Relaxed structures: C2/c MgGeO3(110) on Pm-3m TlCl(110)

3 cells of MgGeO3(110) on 5 of TlCl(110), with [1-10] along [1-11]; the film is strained by +1.5% and +0.6% in the plane and −0.5% along its normal. The learned potential PET-MAD placed the film on the substrate, for up to three pairs of terminations. DFT then relaxed up to 6 Å on each side of the interface, with the rest of the substrate held and the rest of the film rigid, and the same atoms of each slab alone.

The interface (35 Cl, 36 Ge, 36 Mg, 108 O and 35 Tl atoms), relaxed in r2SCAN+rVV10:
250
Lattice="3.7962 5.3686 0 -11.3886 10.7372 0 0 0 50.4" pbc="T T F"
Tl -3.807 5.367 6.502
Tl -0.011 5.367 6.502
Tl 3.785 5.367 6.502
Tl -7.603 10.735 6.502
Tl -3.807 10.735 6.502
Cl -1.908 2.689 6.57
Cl 1.888 2.689 6.57
Cl -5.704 8.058 6.57
Cl -1.908 8.058 6.57
Cl -5.704 13.427 6.57
Cl -1.9 5.369 9.129
Cl 1.896 5.369 9.129
Cl -9.493 10.738 9.129
Cl -5.697 10.738 9.129
Cl -1.9 10.738 9.129
Tl 0.003 2.684 9.185
Tl -7.589 8.053 9.185
Tl -3.793 8.053 9.185
Tl 0.003 8.053 9.185
Tl -7.589 13.421 9.185
Tl 0 0 11.936
Cl -1.898 2.684 11.936
Cl 1.898 2.684 11.936
Tl -3.796 5.369 11.936
Tl 0 5.369 11.936
Cl -5.694 8.053 11.936
Cl -1.898 8.053 11.936
Tl -7.592 10.737 11.936
Tl -3.796 10.737 11.936
Cl -5.694 13.422 11.936
Tl 0 2.684 14.62
Cl -5.694 5.369 14.62
Cl -1.898 5.369 14.62
Cl 1.898 5.369 14.62
Tl -7.592 8.053 14.62
Tl -3.796 8.053 14.62
Tl 0 8.053 14.62
Cl -9.491 10.737 14.62
Cl -5.694 10.737 14.62
Tl -7.592 13.422 14.62
Tl 0 0 17.304
Cl -1.898 2.684 17.304
Cl 1.898 2.684 17.304
Tl -3.796 5.369 17.304
Tl 0 5.369 17.304
Cl -5.694 8.053 17.304
Cl -1.898 8.053 17.304
Tl -7.592 10.737 17.304
Tl -3.796 10.737 17.304
Cl -5.694 13.422 17.304
Tl -0.081 7.998 19.819
Cl -1.879 10.71 19.823
Tl -7.652 8.005 19.851
Cl -5.665 10.584 19.869
Tl 0.11 2.812 19.973
Cl -1.898 5.297 19.957
Cl 1.972 5.383 20.006
Tl -3.735 8.235 20.08
Cl -9.437 10.689 20.111
Tl -7.52 13.432 20.212
Cl -5.592 12.681 22.639
Tl -2.268 2.406 22.731
Tl -6.544 6.24 22.84
Cl -1.481 8.561 22.775
Tl -7.286 10.187 22.815
Tl -2.97 5.985 22.984
Cl -0.064 5.407 23.45
Tl -7.215 15.728 23.537
Cl -4.528 9.36 23.964
Cl -8.512 13.003 24.042
O -5.494 5.48 24.919
O -9.39 9.214 24.942
O -1.713 1.848 24.956
Mg -2.406 9.006 25.315
Mg -6.249 12.697 25.317
Mg 1.278 5.435 25.502
O -3.096 6.997 25.536
O -6.946 10.683 25.534
O 0.631 3.511 25.726
Ge -4.695 6.502 26.035
Ge -0.923 2.903 26.072
Ge -8.5 10.143 26.078
O -4.585 11.958 26.137
O 3.03 4.757 26.154
O -0.793 8.286 26.2
O -2.032 4.282 26.504
O -5.781 7.868 26.53
Mg -5.221 10.057 26.464
Mg -9.048 13.585 26.527
O -9.611 11.481 26.61
Mg -1.499 6.462 26.67
O -3.397 9.414 27.073
O -7.197 13.029 27.101
O 0.345 5.893 27.177
Ge 0.17 0.278 27.308
Ge -3.626 3.85 27.274
Ge -7.399 7.452 27.256
O -4.409 5.484 27.52
O -8.192 9.083 27.519
O -0.684 1.868 27.557
O 1.567 3.545 28.431
O -6.01 10.706 28.397
O -2.257 7.123 28.451
Ge -3.081 8.731 28.615
Ge -6.853 12.296 28.612
Ge 0.709 5.117 28.666
O -3.264 3.124 28.782
O -7.065 6.695 28.758
O -7.075 15.609 28.79
O -0.924 4.714 29.319
O -4.699 8.311 29.293
O -8.479 11.879 29.297
Mg -1.449 2.554 29.445
Mg -5.241 6.15 29.429
Mg -9.027 9.721 29.439
O 1.647 5.978 29.849
O -2.145 9.572 29.816
O -5.931 13.141 29.823
Ge -1.987 6.07 29.895
Ge -5.763 9.664 29.856
Ge -9.55 13.223 29.87
O 0.286 1.916 30.3
O -3.534 5.504 30.328
O -7.307 9.085 30.301
Mg 3.504 5.347 30.583
Mg -0.292 8.926 30.583
Mg -4.088 12.505 30.583
O -1.01 6.974 31.009
O -4.806 10.554 31.009
O -8.602 14.133 31.009
O -2.25 2.907 31.338
O -6.046 6.486 31.338
O -9.842 10.065 31.338
Mg 0.828 6.322 31.763
Mg -2.968 9.901 31.763
Mg -6.764 13.48 31.763
O 0.241 4.396 32.066
O -3.555 7.975 32.066
O -7.351 11.554 32.066
Ge -1.31 3.813 32.494
O 2.681 5.682 32.494
Ge -5.106 7.393 32.494
O -1.115 9.261 32.494
Ge -8.902 10.972 32.494
O -4.911 12.84 32.494
Mg 1.981 3.741 32.9
Mg -1.815 7.32 32.9
Mg -5.611 10.899 32.9
O -2.38 5.185 33.029
O -6.176 8.764 33.029
O -9.972 12.343 33.029
O 0.029 6.786 33.563
O -3.767 10.365 33.563
O -7.563 13.944 33.563
Ge -0.203 1.171 33.709
Ge -3.999 4.75 33.709
Ge -7.795 8.329 33.709
O -1.062 2.756 33.949
O -4.858 6.335 33.949
O -8.655 9.914 33.949
O 1.221 4.428 34.814
O -2.575 8.007 34.814
O -6.371 11.586 34.814
Ge 0.362 6.014 35.054
Ge -3.434 9.593 35.054
Ge -7.231 13.172 35.054
O 0.13 0.399 35.199
O -3.666 3.978 35.199
O -7.463 7.557 35.199
O -1.257 5.579 35.736
O -5.053 9.158 35.736
O -8.849 12.737 35.736
Mg -1.822 3.443 35.863
Mg -5.619 7.022 35.863
Mg -9.415 10.601 35.863
Ge 1.467 3.37 36.269
Ge -2.329 6.949 36.269
O 1.272 6.872 36.27
Ge -6.125 10.528 36.269
O -2.524 10.451 36.27
O -6.32 14.03 36.27
O -0.083 2.787 36.697
O -3.88 6.366 36.697
O -7.676 9.945 36.697
Mg -0.672 0.861 36.999
Mg -4.468 4.44 36.999
Mg -8.264 8.019 36.999
O 2.407 4.278 37.425
O -1.389 7.857 37.425
O -5.186 11.436 37.425
O -2.63 3.789 37.754
O -6.426 7.368 37.754
O -10.222 10.947 37.754
Mg 0.449 7.205 38.179
Mg -3.348 10.784 38.179
Mg -7.144 14.363 38.179
O -0.139 5.278 38.482
O -3.935 8.857 38.482
O -7.731 12.436 38.482
Ge -1.681 4.702 38.884
O 2.293 6.564 38.928
Ge -5.478 8.281 38.884
O -1.504 10.143 38.928
Ge -9.274 11.861 38.884
O -5.3 13.722 38.928
O 1.049 2.471 39.439
Mg 1.577 4.63 39.373
O -2.747 6.05 39.439
Mg -2.22 8.209 39.373
O -6.543 9.629 39.439
Mg -6.016 11.788 39.373
O -0.408 7.635 39.999
O -4.204 11.214 39.999
O -8 14.793 39.999
Ge -0.565 2.048 40.114
Ge -4.362 5.628 40.114
Ge -8.158 9.207 40.114
O -1.403 3.638 40.313
O -5.199 7.217 40.313
O -8.995 10.796 40.313
O 0.713 5.286 41.32
O -3.083 8.865 41.32
O -6.88 12.444 41.32
Ge -0.079 6.92 41.528
Ge -3.875 10.499 41.528
Ge -7.671 14.079 41.528
O -0.187 1.313 41.613
O -3.983 4.892 41.613
O -7.779 8.472 41.613
Mg -2.098 4.323 42.116
Mg -5.894 7.902 42.116
Mg -9.69 11.481 42.116
O -1.665 6.488 42.3
O -5.461 10.067 42.3
O -9.258 13.646 42.3
O 0.932 7.884 42.535
O -2.865 11.463 42.535
O -6.661 15.042 42.535
Ge 1.054 4.303 42.866
Ge -2.743 7.883 42.866
Ge -6.539 11.462 42.866
Mg -1.259 1.702 43.225
O -0.504 3.617 43.249
Mg -5.055 5.281 43.225
O -4.3 7.196 43.249
Mg -8.851 8.86 43.225
O -8.096 10.775 43.249
O 1.904 5.361 43.876
O -1.892 8.941 43.876
O -5.689 12.52 43.876

The strained slab of C2/c MgGeO3(110) alone (36 Ge, 36 Mg and 108 O atoms), relaxed in r2SCAN+rVV10:
180
Lattice="3.7962 5.3686 0 -11.3886 10.7372 0 0 0 32" pbc="T T F"
O -1.787 1.828 6.505
O -5.583 5.407 6.505
O -9.379 8.986 6.505
O 0.627 3.563 7.134
O -3.169 7.143 7.134
O -6.965 10.721 7.134
Mg 1.387 5.484 7.152
Mg -2.409 9.063 7.152
Mg -6.205 12.642 7.152
Ge -0.931 2.882 7.518
Ge -4.727 6.461 7.518
Ge -8.523 10.04 7.518
O 2.989 4.671 7.855
O -0.807 8.251 7.855
O -4.603 11.83 7.855
O -2.007 4.278 8.077
O -5.803 7.858 8.077
O -9.599 11.437 8.077
Mg -1.574 6.444 8.273
Mg -5.37 10.023 8.273
Mg -9.166 13.602 8.273
O 0.311 5.867 8.768
O -3.485 9.446 8.768
O -7.281 13.025 8.768
Ge -3.59 3.847 8.857
Ge -7.386 7.426 8.857
Ge -11.182 11.006 8.857
O -0.584 1.903 9.066
O -4.381 5.482 9.066
O -8.177 9.061 9.066
O 1.517 3.542 10.079
O -2.279 7.121 10.079
O -6.075 10.7 10.079
Ge 0.688 5.136 10.273
Ge -3.109 8.715 10.273
Ge -6.905 12.294 10.273
O -3.248 3.138 10.382
O -7.044 6.717 10.382
O -10.84 10.296 10.382
O -0.933 4.722 10.94
O -4.729 8.301 10.94
O -8.525 11.88 10.94
Mg -1.441 2.557 11.015
Mg -5.237 6.136 11.015
Mg -9.033 9.715 11.015
O 1.648 5.987 11.442
O -2.148 9.566 11.442
O -5.944 13.145 11.442
Ge -1.996 6.066 11.518
Ge -5.792 9.646 11.518
Ge -9.588 13.225 11.518
O 0.251 1.925 11.946
O -3.545 5.504 11.946
O -7.341 9.083 11.946
Mg 3.508 5.346 12.193
Mg -0.288 8.926 12.193
Mg -4.084 12.505 12.193
O -1.006 6.974 12.62
O -4.802 10.553 12.62
O -8.598 14.132 12.62
O -2.246 2.906 12.948
O -6.042 6.486 12.948
O -9.838 10.065 12.948
Mg 0.832 6.322 13.373
Mg -2.964 9.901 13.373
Mg -6.76 13.48 13.373
O 0.245 4.395 13.676
O -3.551 7.975 13.676
O -7.347 11.554 13.676
Ge -1.306 3.813 14.104
O 2.685 5.681 14.104
Ge -5.102 7.392 14.104
O -1.111 9.26 14.104
Ge -8.898 10.971 14.104
O -4.907 12.839 14.104
Mg 1.985 3.741 14.511
Mg -1.811 7.32 14.511
Mg -5.607 10.899 14.511
O -2.376 5.184 14.639
O -6.172 8.763 14.639
O -9.968 12.342 14.639
O 0.033 6.785 15.174
O -3.763 10.364 15.174
O -7.559 13.943 15.174
Ge -0.199 1.17 15.319
Ge -3.995 4.749 15.319
Ge -7.792 8.328 15.319
O -1.058 2.756 15.56
O -4.854 6.335 15.56
O -8.651 9.914 15.56
O 1.225 4.427 16.424
O -2.571 8.007 16.424
O -6.367 11.586 16.424
Ge 0.366 6.013 16.664
Ge -3.43 9.592 16.664
Ge -7.227 13.171 16.664
O 0.134 0.398 16.809
O -3.662 3.977 16.809
O -7.459 7.556 16.809
O -1.253 5.579 17.346
O -5.049 9.158 17.346
O -8.845 12.737 17.346
Mg -1.819 3.443 17.474
Mg -5.615 7.022 17.474
Mg -9.411 10.601 17.474
Ge 1.471 3.37 17.879
Ge -2.325 6.949 17.879
O 1.276 6.872 17.88
Ge -6.121 10.528 17.879
O -2.52 10.451 17.88
O -6.316 14.03 17.88
O -0.08 2.787 18.307
O -3.876 6.366 18.307
O -7.672 9.945 18.307
Mg -0.668 0.86 18.609
Mg -4.464 4.439 18.609
Mg -8.26 8.018 18.609
O 2.411 4.277 19.036
O -1.385 7.856 19.036
O -5.182 11.435 19.036
O -2.626 3.789 19.364
O -6.422 7.368 19.364
O -10.218 10.947 19.364
Mg 0.452 7.204 19.789
Mg -3.344 10.783 19.789
Mg -7.14 14.362 19.789
O -0.135 5.278 20.092
O -3.931 8.857 20.092
O -7.727 12.436 20.092
Ge -1.678 4.702 20.495
O 2.296 6.563 20.539
Ge -5.474 8.281 20.495
O -1.5 10.142 20.539
Ge -9.27 11.86 20.495
O -5.296 13.721 20.539
O 1.053 2.471 21.05
Mg 1.581 4.629 20.983
O -2.743 6.05 21.05
Mg -2.216 8.208 20.983
O -6.539 9.629 21.05
Mg -6.012 11.787 20.983
O -0.404 7.635 21.61
O -4.2 11.213 21.61
O -7.997 14.793 21.61
Ge -0.561 2.048 21.724
Ge -4.358 5.627 21.724
Ge -8.154 9.206 21.724
O -1.399 3.637 21.923
O -5.195 7.216 21.923
O -8.991 10.795 21.923
O 0.717 5.285 22.93
O -3.079 8.864 22.93
O -6.876 12.444 22.93
Ge -0.075 6.92 23.138
Ge -3.871 10.499 23.138
Ge -7.667 14.078 23.138
O -0.183 1.313 23.223
O -3.979 4.892 23.223
O -7.775 8.471 23.223
Mg -2.094 4.323 23.727
Mg -5.89 7.902 23.727
Mg -9.686 11.481 23.727
O -1.661 6.488 23.911
O -5.457 10.067 23.911
O -9.254 13.646 23.911
O 0.936 7.884 24.145
O -2.861 11.463 24.145
O -6.657 15.042 24.145
Ge 1.057 4.303 24.476
Ge -2.739 7.882 24.476
Ge -6.535 11.461 24.476
Mg -1.255 1.702 24.835
Mg -5.051 5.281 24.835
Mg -8.847 8.86 24.835
O -0.5 3.616 24.859
O -4.296 7.196 24.859
O -8.092 10.775 24.859
O 1.908 5.361 25.487
O -1.888 8.94 25.487
O -5.685 12.519 25.487
